Relaxed crystal structures

K2CuFeF6 (Fm-3m), relaxed in r2SCAN+U:
{"group": "Fm-3m", "cell": {"a": 8.201}, "sites": [["K", "8c", 0.25, 0.25, 0.25], ["Cu", "4a", 0, 0, 0], ["Fe", "4b", 0.5, 0.5, 0.5], ["F", "24e", 0.2605, 0, 0]]}

Tl2CuFeF6 (I4/mmm), relaxed in r2SCAN+U:
{"group": "I4/mmm", "cell": {"a": 6.15, "c": 7.888}, "sites": [["Tl", "4d", 0, 0.5, 0.25], ["Cu", "2a", 0, 0, 0], ["Fe", "2b", 0, 0, 0.5], ["F", "4e", 0, 0, 0.2476], ["F", "8h", 0.2756, 0.2756, 0]]}

Tl2CuGaF6 (I4/mmm), no spin, relaxed in r2SCAN+U:
{"group": "I4/mmm", "cell": {"a": 6.279, "c": 7.696}, "sites": [["Tl", "4d", 0, 0.5, 0.25], ["Cu", "2a", 0, 0, 0], ["Ga", "2b", 0, 0, 0.5], ["F", "4e", 0, 0, 0.2469], ["F", "8h", 0.2883, 0.2883, 0]]}

K2FeAuF6 (I4/mmm), relaxed in r2SCAN+U:
{"group": "I4/mmm", "cell": {"a": 6.479, "c": 8.07}, "sites": [["K", "4d", 0, 0.5, 0.25], ["Au", "2a", 0, 0, 0], ["Fe", "2b", 0, 0, 0.5], ["F", "4e", 0, 0, 0.2554], ["F", "8h", 0.2916, 0.2916, 0]]}
